Relaxed structures from a DFT study of a Ge dangling bond (backed by three Ge) near the interface of Al2O3 on Ge(001)

They can include metastable forms and reference structures, such as a clean host or a free molecule. Learned potentials proposed many of the starting structures, and made any amorphous part.

A periodic cell (Al52Ge96H3O90, charge -1), relaxed in HSE06:
241
Lattice="11.3521 0 0 0 11.3521 0 0.9681 0.4424 29.8057" pbc="T T T"
O 8.539 8.742 0.073
Ge 2.067 1.959 0.529
Ge 4.394 4.234 0.481
Ge 5.021 10.558 0.452
Ge 7.475 1.423 0.682
Ge 10.613 4.878 0.751
Ge 1.088 6.551 0.81
Ge 7.477 7.45 0.817
Ge 9.886 9.708 0.861
Ge 3.357 0.317 1.903
Ge 5.979 2.939 1.917
Ge 0.321 3.039 1.94
Ge 3.088 5.745 1.961
Ge 5.857 8.795 1.996
Ge 8.857 5.859 2.103
Ge 0.248 8.48 2.074
Ge 8.791 0.072 2.181
Ge 1.766 10.123 3.23
Ge 4.485 7.254 3.344
Ge 10.301 1.555 3.395
Ge 7.349 4.411 3.372
Ge 4.647 1.597 3.507
Ge 1.779 4.315 3.479
Ge 7.36 10.008 3.547
Ge 10.2 7.234 3.626
Ge 0.377 0.134 4.79
Ge 8.815 2.977 4.785
Ge 5.949 5.852 4.793
Ge 3.099 8.685 4.772
Ge 6 0.133 4.915
Ge 3.178 2.948 4.919
Ge 0.329 5.752 4.88
Ge 8.788 8.651 4.985
Ge 1.716 7.246 6.25
Ge 1.748 1.52 6.301
Ge 7.437 1.565 6.28
Ge 4.578 4.426 6.273
Ge 10.231 4.36 6.264
Ge 7.359 7.201 6.317
Ge 4.537 10.053 6.253
Ge 10.271 10.107 6.269
Ge 8.856 0.156 7.706
Ge 0.293 2.951 7.688
Ge 5.997 2.985 7.681
Ge 3.146 5.834 7.679
Ge 8.819 5.779 7.689
Ge 0.293 8.644 7.683
Ge 5.951 8.654 7.698
Ge 3.161 11.454 7.709
Ge 4.587 1.542 9.115
Ge 10.254 1.558 9.146
Ge 1.723 4.391 9.099
Ge 7.423 4.367 9.115
Ge 4.549 7.236 9.116
Ge 10.223 7.217 9.12
Ge 1.719 10.05 9.097
Ge 7.402 10.074 9.107
Ge 3.116 2.931 10.519
Ge 5.999 5.809 10.479
Ge 11.66 5.802 10.548
Ge 3.115 8.641 10.514
Ge 8.8 8.641 10.539
Ge 0.341 11.482 10.516
Ge 6.027 0.159 10.565
Ge 8.81 2.949 10.558
Ge 4.588 4.368 11.85
Ge 4.528 10.071 11.894
Ge 10.233 10.113 11.901
Ge 1.722 1.511 12.015
Ge 10.265 4.332 11.96
Ge 7.364 7.203 11.959
Ge 1.709 7.262 11.978
Ge 7.447 1.553 12.057
Ge 3.181 5.76 13.254
Ge 8.829 5.761 13.328
Ge 5.905 8.666 13.313
Ge 5.938 3.009 13.373
Ge 11.63 8.756 13.355
Ge 3.189 11.45 13.424
Ge 11.566 2.837 13.453
Ge 8.945 11.492 13.454
Ge 1.811 4.288 14.637
Ge 4.493 7.191 14.74
Ge 10.18 7.306 14.682
Ge 7.272 10.169 14.656
Ge 4.748 1.4 14.842
Ge 7.493 4.294 14.809
Ge 1.663 10.149 14.904
Ge 10.124 1.635 15.16
Ge 11.77 5.88 15.814
Ge 6.276 6.041 15.983
Ge 8.52 8.6 15.994
Ge 3.127 2.756 16.098
Ge 2.79 8.344 16.132
Ge 6.324 0.298 16.432
Ge 7.851 2.371 16.376
Ge 0.576 0.428 16.547
O 7.446 7.253 16.669
O 1.504 7.056 16.807
H 11.056 5.212 17.006
O 1.77 1.895 17.082
O 6.34 3.159 17.387
O 9.096 9.474 17.367
O 3.587 9.096 17.458
O 3.554 3.552 17.642
O 5.772 5.852 17.713
O 8.693 2.359 18.052
O 11.72 10.975 18.062
O 6.474 9.163 18.202
Al 5.231 4.23 18.386
Al 1.841 3.138 18.549
Al 6.605 7.351 18.515
Al 0.975 6.75 18.559
Al 4.779 9.173 18.675
O 1.667 5.086 18.805
Al 7.037 2.421 18.962
O 11.408 3.054 18.969
Al 8.356 9.363 18.971
O 5.787 1.258 19.186
O 1.255 8.306 19.185
O 10.739 6.202 19.319
O 8.133 7.573 19.384
Al 11.696 9.767 19.356
Al 9.85 2.229 19.507
O 5.063 7.678 19.565
O 6.594 3.947 19.742
O 4.351 4.776 19.824
O 10.063 9.155 19.825
O 4.452 10.389 19.914
Al 11.198 4.573 20.006
O 7.717 10.646 20.038
O 2.481 3.007 20.215
Al 6.032 11.277 20.184
O 8.095 1.881 20.333
Al 2.691 4.919 20.316
Al 9.777 7.428 20.312
O 10.26 0.705 20.542
O 9.756 3.739 20.657
O 1.356 10.687 20.683
Al 5.605 4.426 21.127
O 2.943 6.567 21.075
Al 3.095 10.47 21.072
Al 4.513 7.485 21.241
Al 8.547 0.319 21.325
O 1.048 4.957 21.271
Al 11.618 0.436 21.631
Al 8.389 3.124 21.575
O 5.637 6.121 21.699
O 11.153 7.367 21.711
O 8.765 6.971 21.811
Al 2.72 2.386 21.858
Al 1.38 6.602 21.907
O 3.443 0.647 22.002
O 3.513 8.985 21.994
O 6.252 11.503 21.969
O 4.561 3.29 22.054
O 6.242 8.502 22.112
O 0.968 1.883 22.317
O 7.259 4.217 22.333
Al 7.063 6.968 22.274
O 8.805 1.679 22.552
O 8.496 10.345 22.663
Al 4.903 0.592 23.038
Al 10.029 7.096 23.044
Al 6.758 9.869 23.086
O 11.272 10.884 23.141
O 2.575 3.239 23.489
O 1.697 6.692 23.571
Al 3.859 9.061 23.747
Al 4.297 3.447 23.798
O 7.383 6.432 23.948
Al 9.757 10.246 23.946
O 5.111 10.375 23.855
Al 0.896 2.682 24.035
Al 7.106 4.577 24.088
O 10.372 5.782 24.227
O 9.998 8.453 24.164
O 4.829 1.816 24.296
Al 8.866 1.83 24.261
O 10.296 2.885 24.413
O 4.422 7.594 24.396
O 5.297 4.761 24.52
Al 1.047 10.906 24.545
O 7.372 2.75 24.552
O 2.59 10.014 24.628
Al 12.117 5.919 24.714
O 7.132 9.113 24.824
O 1.315 1.226 25.042
O 9.033 11.563 24.973
O 0.866 4.233 25.169
Al 9.932 4.385 25.376
Al 4.896 6.331 25.433
Al 7.632 7.464 25.361
O 11.223 10.057 25.571
O 8.154 4.695 25.656
Al 10.711 8.253 25.922
Al 5.176 1.457 26.037
O 12.016 6.981 26.127
O 6.581 11.721 26.159
Al 7.306 3.219 26.303
Al 6.415 9.968 26.254
O 3.716 0.58 26.449
O 9.037 7.633 26.395
Al 3.242 10.144 26.352
O 6.337 6.874 26.464
Al 2.114 1.437 26.742
O 2.752 3.095 26.668
O 3.763 5.871 26.717
Al 8.399 11.664 26.704
O 5.67 2.955 26.804
O 8.515 2.129 26.888
Al 0.9 3.832 26.944
O 4.874 9.604 26.941
O 10.443 4.044 27.034
O 2.753 8.507 26.959
O 1.691 10.972 27.214
Al 2.138 6.836 27.261
O 7.911 9.956 27.307
Al 11.263 10.562 27.42
O 11.928 2.16 27.472
Al 3.433 4.355 27.621
O 10.7 8.901 27.636
O 9.982 11.73 27.559
Al 10.133 2.262 27.751
O 1.755 5.091 27.852
Al 8.973 8.66 27.927
Al 6.391 6.823 28.273
Al 3.876 8.615 28.421
O 6.241 5.197 28.887
O 7.997 7.465 28.895
H 5.554 10.498 28.907
O 2.585 1.362 29.01
O 2.546 7.32 28.967
Al 2.13 11.041 28.982
O 5.243 7.792 29.05
H 11 5.026 29.187
O 11.77 10.774 29.286
O 9.589 2.581 29.41
O 3.948 3.776 29.367
O 3.293 9.923 29.436
O 7.305 0.74 29.702

A periodic cell (Al52Ge96H3O90, net moment 1 μB), relaxed in HSE06:
241
Lattice="11.3521 0 0 0 11.3521 0 0.9681 0.4424 29.8057" pbc="T T T"
O 8.551 8.746 0.076
Ge 2.078 1.973 0.515
Ge 4.393 4.232 0.489
Ge 5.017 10.575 0.474
Ge 7.488 1.421 0.701
Ge 10.599 4.887 0.751
Ge 1.079 6.553 0.811
Ge 7.472 7.466 0.833
Ge 9.899 9.726 0.857
Ge 3.348 0.336 1.917
Ge 5.979 2.941 1.928
Ge 0.31 3.039 1.924
Ge 3.078 5.747 1.964
Ge 5.848 8.807 2.011
Ge 8.847 5.868 2.11
Ge 0.247 8.486 2.077
Ge 8.786 0.066 2.203
Ge 1.756 10.136 3.235
Ge 4.471 7.26 3.348
Ge 10.295 1.564 3.397
Ge 7.338 4.424 3.381
Ge 4.639 1.608 3.523
Ge 1.758 4.317 3.477
Ge 10.189 7.246 3.631
Ge 7.346 10.012 3.569
Ge 0.362 0.142 4.796
Ge 8.802 2.983 4.785
Ge 5.929 5.861 4.8
Ge 3.08 8.69 4.772
Ge 5.981 0.139 4.934
Ge 3.158 2.958 4.926
Ge 0.311 5.756 4.884
Ge 8.773 8.653 5
Ge 1.728 1.529 6.311
Ge 7.42 1.583 6.288
Ge 4.552 4.44 6.28
Ge 10.209 4.366 6.274
Ge 7.333 7.209 6.331
Ge 1.695 7.255 6.253
Ge 4.507 10.056 6.265
Ge 10.252 10.118 6.276
Ge 8.831 0.165 7.711
Ge 0.271 2.957 7.702
Ge 5.968 2.999 7.684
Ge 3.118 5.844 7.689
Ge 8.787 5.779 7.699
Ge 0.268 8.65 7.688
Ge 5.918 8.659 7.714
Ge 3.127 11.456 7.723
Ge 4.563 1.548 9.113
Ge 1.702 4.4 9.113
Ge 7.375 4.386 9.132
Ge 4.513 7.24 9.139
Ge 10.191 7.224 9.118
Ge 1.676 10.058 9.12
Ge 7.369 10.092 9.111
Ge 10.222 1.565 9.159
Ge 3.099 2.926 10.52
Ge 5.954 5.821 10.519
Ge 11.623 5.81 10.546
Ge 8.741 8.63 10.526
Ge 3.081 8.655 10.536
Ge 11.637 11.481 10.547
Ge 5.995 0.175 10.574
Ge 8.762 2.957 10.556
Ge 4.563 4.341 11.886
Ge 10.19 4.361 11.946
Ge 4.505 10.09 11.911
Ge 10.145 10.094 11.908
Ge 1.709 1.51 12.014
Ge 7.312 7.241 11.996
Ge 1.661 7.269 11.981
Ge 7.403 1.582 12.078
Ge 3.129 5.747 13.238
Ge 8.753 5.765 13.344
Ge 11.534 2.866 13.382
Ge 5.852 8.709 13.378
Ge 11.553 8.747 13.35
Ge 3.179 11.455 13.448
Ge 5.935 3.028 13.463
Ge 8.817 11.445 13.467
Ge 1.683 4.336 14.605
Ge 4.457 7.151 14.719
Ge 10.11 7.293 14.688
Ge 7.171 10.206 14.848
Ge 4.663 1.467 14.937
Ge 7.487 4.336 14.921
Ge 1.65 10.096 14.856
Ge 10.291 1.435 15.019
Ge 11.641 5.853 15.867
Ge 2.949 2.791 16.024
Ge 6.257 6.126 16.047
Ge 8.52 8.63 16.025
Ge 2.686 8.24 16.053
Ge 8.407 2.414 16.202
Ge 6.501 0.738 16.485
Ge 0.667 0.322 16.563
O 1.392 7.022 16.833
O 7.317 7.432 16.767
H 10.958 5.13 17.04
O 1.722 1.859 17.086
O 3.446 9.059 17.354
O 9.155 9.524 17.363
O 3.369 3.65 17.539
O 6.121 3.309 17.571
O 5.637 5.998 17.73
O 8.8 2.612 17.95
O 11.791 10.876 18.071
Al 4.934 4.378 18.185
O 6.321 0.839 18.346
O 6.198 9.407 18.338
Al 1.808 3.162 18.578
Al 1.04 6.729 18.626
Al 6.561 7.586 18.576
Al 4.474 9.122 18.685
Al 7.113 2.499 18.794
O 1.741 5.101 18.851
O 11.423 3.076 19.004
Al 8.751 9.355 19.039
O 1.465 8.258 19.254
O 10.788 6.185 19.358
O 8.167 7.676 19.363
Al 11.898 9.718 19.407
Al 9.886 2.2 19.559
O 4.987 7.712 19.602
Al 6.18 10.912 19.633
O 4.326 10.51 19.747
O 4.415 4.696 19.795
O 10.296 9.044 19.857
O 7.897 10.521 19.972
O 8.169 1.755 20.074
O 6.816 3.687 20.117
Al 11.165 4.544 20.084
O 2.521 2.983 20.211
Al 2.734 4.874 20.365
Al 9.857 7.361 20.388
O 10.318 0.728 20.541
O 9.696 3.728 20.641
O 1.409 10.683 20.713
Al 5.596 4.394 21.143
Al 3.151 10.527 21.066
O 2.993 6.494 21.151
Al 8.225 0.357 21.303
Al 8.132 3.203 21.335
O 1.065 4.9 21.304
Al 4.544 7.478 21.311
O 6.255 0.357 21.39
Al 11.62 0.43 21.628
O 5.617 6.073 21.661
O 8.801 6.913 21.808
O 11.191 7.302 21.783
Al 2.723 2.368 21.885
O 3.578 9.012 21.947
O 3.494 0.682 21.961
O 4.54 3.299 22.049
Al 1.42 6.526 21.978
O 6.307 8.346 22.134
O 0.992 1.863 22.327
Al 7.102 6.757 22.29
O 8.496 1.764 22.428
O 7.324 4.383 22.422
Al 5.111 0.671 22.74
O 8.376 10.372 22.696
Al 10.019 7.072 23.095
O 11.27 10.869 23.13
Al 6.828 9.608 23.215
O 2.596 3.211 23.521
O 1.761 6.612 23.63
O 5.269 10.435 23.582
Al 3.942 9.151 23.696
Al 4.323 3.428 23.811
Al 9.739 10.271 23.913
Al 0.897 2.665 24.039
O 7.427 6.437 24.007
Al 8.824 1.864 24.119
O 4.952 1.78 24.151
Al 7.133 4.581 24.166
O 9.96 8.475 24.163
O 10.278 2.87 24.335
O 10.378 5.783 24.273
O 4.484 7.68 24.377
O 5.296 4.785 24.517
Al 1.072 10.898 24.526
O 7.39 2.771 24.602
O 2.661 10.049 24.591
Al 12.121 5.895 24.759
O 7.123 9.053 24.922
O 9.059 11.623 24.912
O 1.305 1.214 25.048
O 0.83 4.198 25.18
Al 9.948 4.338 25.377
Al 4.889 6.371 25.416
Al 7.663 7.409 25.445
O 11.277 10.037 25.567
O 8.176 4.696 25.722
Al 5.225 1.431 25.918
Al 10.727 8.267 25.938
O 12.021 6.987 26.142
O 6.619 11.695 26.116
Al 6.46 9.964 26.348
Al 3.267 10.15 26.345
O 3.747 0.591 26.363
Al 7.32 3.209 26.357
O 9.072 7.636 26.444
O 6.328 6.856 26.496
O 2.756 3.102 26.645
Al 2.151 1.435 26.73
O 5.65 2.932 26.739
O 3.754 5.887 26.69
Al 8.437 11.692 26.664
O 8.488 2.122 27
Al 0.916 3.806 26.961
O 10.454 3.99 27.037
O 2.777 8.512 26.952
O 4.891 9.625 26.964
O 1.743 10.971 27.219
Al 2.146 6.842 27.261
O 7.966 9.985 27.336
Al 11.31 10.571 27.407
O 11.969 2.141 27.509
O 10.03 11.736 27.498
Al 3.447 4.359 27.595
O 10.737 8.92 27.649
Al 10.158 2.242 27.776
O 1.765 5.089 27.844
Al 9.015 8.681 27.971
Al 6.392 6.821 28.301
Al 3.868 8.616 28.439
O 6.257 5.192 28.905
O 7.994 7.486 28.912
H 5.546 10.511 28.933
O 2.654 1.357 28.993
O 2.534 7.329 28.967
Al 2.152 11.049 28.993
O 5.234 7.787 29.065
H 10.99 5.049 29.181
O 11.784 10.807 29.288
O 3.958 3.788 29.355
O 9.651 2.539 29.456
O 3.291 9.914 29.466
O 7.308 0.746 29.73

A periodic cell (Al52Ge96H4O90), relaxed in r2SCAN:
242
Lattice="11.3521 0 0 0 11.3521 0 0.9681 0.4424 29.8057" pbc="T T T"
O 8.528 8.762 0.081
Ge 5.033 10.571 0.438
Ge 2.075 1.959 0.514
Ge 4.409 4.231 0.477
Ge 7.5 1.418 0.703
Ge 10.601 4.873 0.732
Ge 1.081 6.537 0.812
Ge 7.471 7.454 0.831
Ge 9.89 9.717 0.874
Ge 3.362 0.319 1.895
Ge 5.988 2.935 1.917
Ge 0.307 3.027 1.913
Ge 3.087 5.736 1.953
Ge 5.841 8.796 1.989
Ge 8.857 5.854 2.099
Ge 0.25 8.471 2.07
Ge 8.785 0.057 2.207
Ge 1.767 10.117 3.222
Ge 4.478 7.246 3.337
Ge 10.301 1.549 3.392
Ge 7.351 4.407 3.371
Ge 4.649 1.592 3.503
Ge 1.77 4.298 3.461
Ge 10.199 7.227 3.622
Ge 7.347 9.991 3.553
Ge 0.376 0.127 4.783
Ge 8.815 2.968 4.783
Ge 5.943 5.845 4.786
Ge 3.094 8.674 4.766
Ge 5.994 0.124 4.915
Ge 3.17 2.938 4.907
Ge 0.326 5.737 4.87
Ge 8.781 8.634 4.982
Ge 1.71 7.232 6.241
Ge 4.532 10.04 6.248
Ge 1.748 1.508 6.294
Ge 7.433 1.556 6.277
Ge 10.231 4.346 6.259
Ge 4.567 4.417 6.26
Ge 7.354 7.186 6.314
Ge 10.264 10.095 6.257
Ge 8.85 0.141 7.698
Ge 0.293 2.936 7.681
Ge 5.985 2.978 7.668
Ge 3.139 5.821 7.674
Ge 8.813 5.758 7.679
Ge 0.285 8.63 7.669
Ge 5.944 8.639 7.69
Ge 3.155 11.44 7.7
Ge 4.583 1.528 9.1
Ge 10.25 1.542 9.135
Ge 1.721 4.374 9.097
Ge 7.409 4.356 9.105
Ge 4.545 7.222 9.109
Ge 10.218 7.195 9.101
Ge 1.713 10.033 9.081
Ge 7.396 10.055 9.098
Ge 3.124 2.916 10.514
Ge 8.792 2.929 10.536
Ge 5.995 5.802 10.479
Ge 11.649 5.785 10.535
Ge 3.107 8.627 10.5
Ge 8.788 8.603 10.521
Ge 6.018 11.495 10.548
Ge 11.688 11.462 10.503
Ge 4.598 4.35 11.85
Ge 10.214 4.336 11.933
Ge 4.515 10.063 11.876
Ge 10.236 10.063 11.865
Ge 1.724 1.489 11.995
Ge 7.435 1.538 12.041
Ge 1.705 7.244 11.959
Ge 7.356 7.188 11.973
Ge 3.181 5.747 13.231
Ge 5.892 8.672 13.306
Ge 11.618 8.718 13.341
Ge 11.558 2.851 13.38
Ge 5.95 2.998 13.386
Ge 8.793 5.724 13.364
Ge 3.197 11.439 13.423
Ge 8.908 11.404 13.393
Ge 1.76 4.297 14.584
Ge 4.512 7.161 14.716
Ge 10.175 7.276 14.683
Ge 7.264 10.141 14.692
Ge 4.751 1.403 14.847
Ge 7.509 4.208 14.885
Ge 1.691 10.083 14.876
Ge 10.271 1.436 15.009
Ge 11.753 5.857 15.832
Ge 3.021 2.725 15.997
Ge 6.301 6.022 15.962
Ge 8.534 8.57 16.006
Ge 2.802 8.294 16.126
Ge 8.271 2.208 16.204
Ge 6.427 0.394 16.396
Ge 0.632 0.328 16.538
O 7.47 7.209 16.696
O 1.499 7.027 16.826
H 11.06 5.151 17.012
O 1.738 1.839 17.061
O 3.544 9.122 17.448
O 9.103 9.466 17.374
O 3.374 3.621 17.529
O 6.087 3.221 17.599
O 5.648 5.925 17.667
O 8.732 2.495 17.96
O 11.681 10.964 18.079
Al 4.925 4.345 18.182
O 6.449 9.153 18.181
Al 1.793 3.156 18.537
Al 6.579 7.353 18.521
Al 0.997 6.736 18.597
Al 4.753 9.164 18.654
H 4.992 1.377 18.813
O 1.727 5.098 18.833
Al 7.085 2.582 18.896
O 11.407 3.057 18.976
Al 8.372 9.331 18.981
O 1.282 8.301 19.206
O 10.754 6.18 19.341
O 5.771 1.337 19.375
O 8.119 7.553 19.384
Al 11.697 9.748 19.382
Al 9.86 2.207 19.518
O 5.031 7.691 19.576
O 4.453 4.7 19.808
O 10.064 9.127 19.838
O 4.443 10.438 19.867
O 7.701 10.598 20.047
O 8.139 1.758 20.147
O 6.941 3.87 20.111
Al 11.164 4.551 20.066
O 2.53 2.969 20.172
Al 2.75 4.877 20.337
Al 9.775 7.399 20.337
Al 6.049 11.181 20.263
O 10.284 0.682 20.562
O 9.723 3.704 20.647
O 1.364 10.684 20.681
O 2.973 6.52 21.093
Al 3.094 10.48 21.077
Al 5.665 4.441 21.192
Al 8.569 0.335 21.31
O 1.074 4.897 21.287
Al 4.515 7.497 21.27
Al 8.166 3.212 21.381
Al 11.636 0.428 21.648
O 5.638 6.147 21.696
O 11.168 7.32 21.728
O 8.763 6.972 21.826
Al 2.704 2.4 21.868
Al 1.397 6.546 21.934
O 3.443 0.659 21.999
O 3.525 8.997 21.982
O 6.222 11.504 21.987
O 4.526 3.348 22.061
O 6.259 8.524 22.122
O 0.963 1.895 22.302
Al 7.064 6.968 22.315
O 8.608 1.764 22.455
O 7.248 4.281 22.467
O 8.501 10.378 22.67
Al 4.884 0.603 23.075
Al 10.024 7.096 23.068
Al 6.768 9.879 23.129
O 11.27 10.892 23.149
O 2.551 3.251 23.496
O 1.729 6.656 23.593
Al 4.27 3.488 23.822
Al 3.848 9.075 23.754
O 5.098 10.384 23.875
Al 0.866 2.692 24.041
O 7.377 6.472 23.997
Al 9.75 10.272 23.981
Al 8.799 1.875 24.164
Al 7.102 4.604 24.182
O 9.992 8.466 24.171
O 4.816 1.851 24.302
O 10.367 5.789 24.25
O 10.261 2.887 24.382
O 4.432 7.607 24.375
O 5.279 4.791 24.553
O 2.574 10.014 24.63
Al 1.036 10.915 24.56
O 7.348 2.763 24.653
Al 12.114 5.916 24.738
O 7.141 9.158 24.851
O 1.3 1.236 25.047
O 9.005 11.634 24.957
O 0.839 4.225 25.185
Al 9.925 4.378 25.392
Al 4.897 6.365 25.446
Al 7.636 7.505 25.396
O 11.191 10.079 25.576
O 8.153 4.719 25.728
Al 10.713 8.263 25.944
Al 5.161 1.497 26.051
O 12.016 6.984 26.145
O 6.564 0.407 26.182
Al 6.419 10.006 26.295
O 3.716 0.579 26.432
Al 7.291 3.248 26.399
O 9.043 7.665 26.423
Al 3.245 10.142 26.361
O 6.33 6.915 26.485
O 2.765 3.092 26.629
Al 2.121 1.439 26.749
O 3.774 5.884 26.724
Al 8.391 11.722 26.717
O 5.611 3.013 26.842
Al 0.914 3.828 26.963
O 2.765 8.5 26.958
O 4.878 9.611 26.97
O 8.458 2.161 27.056
O 10.447 4.027 27.05
O 1.695 10.965 27.219
Al 2.149 6.823 27.273
O 7.923 9.996 27.327
Al 11.265 10.583 27.434
O 11.951 2.161 27.509
O 9.994 11.759 27.542
Al 3.497 4.326 27.588
O 10.72 8.918 27.66
Al 10.144 2.273 27.796
O 1.79 5.074 27.859
Al 8.985 8.696 27.958
Al 6.395 6.836 28.29
Al 3.877 8.614 28.44
O 6.259 5.193 28.877
O 7.999 7.48 28.902
H 5.558 10.525 28.89
O 2.638 1.357 28.978
O 2.54 7.329 28.973
Al 2.135 11.045 28.992
O 5.24 7.789 29.086
H 10.99 5.049 29.163
O 11.767 10.816 29.304
O 3.971 3.768 29.359
O 9.681 2.569 29.49
O 3.289 9.919 29.459
O 7.338 0.739 29.689
